Relaxed surfaces of Hg3SeS2 (Cc)

Miller indices refer to the conventional cell with roughly a = 7.4 Å, b = 12.8 Å, c = 7.4 Å, beta = 109.5°. A slab's termination, or an adsorbate's site, needn't be the most stable one. Unless it was free, the lattice is the bulk crystal's, which may come from another functional.

A (010) slab (12 Hg, 8 S and 4 Se atoms), relaxed in r2SCAN:
24
Lattice="7.3593 0 0 -2.4511 6.9416 0 0 0 24.7955" pbc="T T F"
Se 0.087 2.646 6.868
S 2.553 6.069 6.952
Hg 7.119 0.209 7.727
Hg 2.285 3.724 7.786
Hg 3.637 0.119 8.791
Hg -1.229 3.548 8.936
S -1.109 6.083 9.342
S 3.796 2.588 9.403
Se 2.558 6.067 11.132
S 0.113 2.604 11.18
Hg 0.094 0.072 11.584
Hg 2.464 3.473 11.687
Hg -1.216 3.473 13.109
Hg 3.773 0.072 13.212
S 3.793 2.604 13.615
Se -1.122 6.067 13.663
S 0.117 2.588 15.392
S 2.57 6.083 15.453
Hg 2.451 3.548 15.86
Hg 7.316 0.119 16.005
Hg 5.965 3.724 17.009
Hg 3.439 0.209 17.068
S -1.127 6.069 17.843
Se 3.766 2.646 17.928

A (101) slab (30 Hg, 20 S and 10 Se atoms), relaxed in r2SCAN with the first 12 atoms held:
60
Lattice="12.0179 0 0 0 12.7588 0 0 0 22.7615" pbc="T T F"
Hg 9.014 1.052 11.321
Hg 3.005 5.328 11.321
Hg 3.004 1.151 11.441
S 4.495 3.229 11.383
S 10.504 3.15 11.383
Hg 9.013 5.228 11.441
S 4.483 7.436 11.38
Se 10.489 7.457 11.381
Hg 2.944 9.493 11.386
Hg 8.953 9.645 11.386
Se 4.48 11.681 11.381
S 10.492 11.702 11.38
Se 4.48 7.481 6.896
Se 10.489 11.657 6.896
S 4.507 3.178 7.016
S 10.516 3.201 7.016
S 10.514 7.461 6.982
S 4.505 11.677 6.982
Hg 3.398 1.044 7.611
Hg 9.343 1.104 7.646
Hg 3.334 5.275 7.646
Hg 9.407 5.336 7.611
Hg 9.27 9.49 7.699
Hg 3.261 9.648 7.699
Hg 5.882 3.129 9.148
Hg 11.891 3.251 9.148
Hg 11.949 7.424 9.072
Hg 5.85 7.505 9.143
Hg 11.859 11.633 9.143
Hg 5.94 11.714 9.072
Se 1.399 1.06 9.298
S 7.426 1.056 9.276
S 1.417 5.323 9.276
Se 7.408 5.319 9.298
S 1.38 9.547 9.322
S 7.389 9.591 9.322
S 1.378 9.58 13.445
S 7.387 9.559 13.445
S 1.397 1.055 13.474
Se 7.42 1.059 13.472
Se 1.411 5.321 13.472
S 7.406 5.324 13.474
Hg 11.891 3.128 13.626
Hg 5.882 3.252 13.626
Hg 5.895 7.429 13.583
Hg 11.904 11.709 13.583
Hg 11.892 7.503 13.726
Hg 5.883 11.635 13.726
Hg 3.323 1.059 15.088
Hg 9.332 5.32 15.088
Hg 9.27 9.544 15.072
Hg 3.261 9.595 15.072
Hg 9.406 1.089 15.174
Hg 3.397 5.29 15.174
S 4.501 3.141 15.748
S 10.51 3.238 15.748
S 10.427 7.443 15.777
S 4.418 11.695 15.777
Se 4.564 7.493 15.868
Se 10.573 11.645 15.868

A (13-3) slab (30 Hg, 20 S and 10 Se atoms), relaxed in r2SCAN with the first 12 atoms held:
60
Lattice="12.7528 0 0 -4.2487 12.0261 0 0 0 22.7909" pbc="T T F"
Hg 0.575 6.669 11.32
Hg 0.553 0.608 11.383
Hg 4.782 0.747 11.362
Hg 9.152 0.763 11.396
S -1.545 5.219 11.377
S 2.722 5.249 11.41
Se 6.956 5.212 11.371
Hg 4.795 6.776 11.374
S -1.537 11.241 11.384
Se 2.721 11.246 11.386
S 6.935 11.206 11.371
Hg 9.145 6.746 11.471
Se 2.721 5.209 6.9
Se 2.697 11.252 6.862
S -1.543 5.205 7.02
S 6.936 5.191 6.997
S -1.478 11.204 7.019
S 6.89 11.215 7.019
Hg 0.58 0.168 7.545
Hg 9.066 6.284 7.623
Hg 9.083 0.439 7.702
Hg 4.805 0.454 7.697
Hg 0.541 6.402 7.655
Hg 4.886 6.42 7.69
Hg 6.957 3.727 9.065
Hg 11.227 3.811 9.14
Hg 2.685 9.824 9.074
Hg 6.892 9.806 9.126
Se 0.604 2.226 9.246
Hg 2.711 3.897 9.191
Hg -1.454 9.843 9.165
S 4.811 2.331 9.322
S 9.101 2.324 9.322
S 0.602 8.29 9.303
S 4.796 8.319 9.302
Se 9.097 8.312 9.288
S 9.075 2.326 13.446
S 4.827 8.339 13.438
Se 0.586 2.281 13.487
S 4.843 2.283 13.453
Se 0.588 8.212 13.52
S 9.093 8.372 13.467
Hg 2.784 3.81 13.628
Hg 11.163 3.843 13.61
Hg -1.511 9.844 13.606
Hg 6.942 9.839 13.59
Hg 6.932 3.791 13.68
Hg 2.707 9.8 13.736
Hg 4.83 0.366 15.076
Hg 9.076 0.436 15.064
Hg 4.847 6.459 15.058
Hg 9.089 6.479 15.074
Hg 0.61 0.292 15.19
Hg 0.584 6.159 15.237
S 2.789 5.205 15.747
S -1.49 11.211 15.748
S -1.619 5.202 15.752
S 2.716 11.31 15.755
Se 6.968 5.219 15.898
Se 6.911 11.151 15.884
